Relaxed surfaces of MgPb2Bi2 (Cmc21)

Miller indices refer to the conventional cell with roughly a = 4.8 Å, b = 18.5 Å, c = 7.2 Å. A slab's termination, or an adsorbate's site, needn't be the most stable one. Unless it was free, the lattice is the bulk crystal's, which may come from another functional.

A (010) slab (8 Bi, 4 Mg and 8 Pb atoms), relaxed in r2SCAN+rVV10:
20
Lattice="4.848 0 0 0 7.3901 0 0 0 30.3409" pbc="T T F"
Pb 0 2.235 7.449
Bi 0 6.537 7.549
Mg 2.424 0.019 8.936
Bi 2.424 3.092 9.328
Pb 0 5.26 10.372
Pb 0 1.468 11.045
Bi 2.424 6.781 12.039
Mg 2.424 3.794 12.382
Bi 0 2.92 13.899
Pb 0 6.082 14.253
Pb 2.424 2.387 16.088
Bi 2.424 6.615 16.442
Mg 0 0.099 17.959
Bi 0 3.086 18.302
Pb 2.424 5.163 19.296
Pb 2.424 1.565 19.969
Bi 0 6.787 21.013
Mg 0 3.714 21.405
Bi 2.424 2.842 22.792
Pb 2.424 5.93 22.892

A (021) slab (12 Bi, 6 Mg and 12 Pb atoms), relaxed in r2SCAN+rVV10 with the first 10 atoms held:
30
Lattice="4.848 0 0 -2.424 11.5705 0 0 0 29.9754" pbc="T T F"
Bi 2.424 1.939 12.916
Pb 0 10.423 13.657
Mg 2.424 7.958 13.845
Bi 0 6.243 14.146
Mg 0 1.327 14.547
Pb 2.424 4.194 15.163
Bi 2.424 10.121 15.942
Pb 0 8.036 16.776
Pb 2.424 0.689 16.935
Bi 0 2.991 17.059
Bi 0 8.922 7.286
Pb 0 5.855 7.844
Bi 0 1.483 8.378
Mg 2.424 3.008 8.43
Mg 2.424 8.358 8.741
Pb 0 11.1 9.577
Bi 2.424 5.443 9.989
Pb 0 3.244 11.032
Pb 0 7.515 11.173
Bi 2.424 9.74 11.443
Bi 2.424 6.624 18.721
Pb 2.424 3.52 19.412
Mg 0 1.061 19.513
Bi 0 10.888 19.71
Mg 0 6.074 20.358
Pb 2.424 8.811 20.984
Bi 0 3.19 21.778
Pb 2.424 1.15 22.203
Pb 2.424 5.644 22.622
Bi 0 7.69 22.916
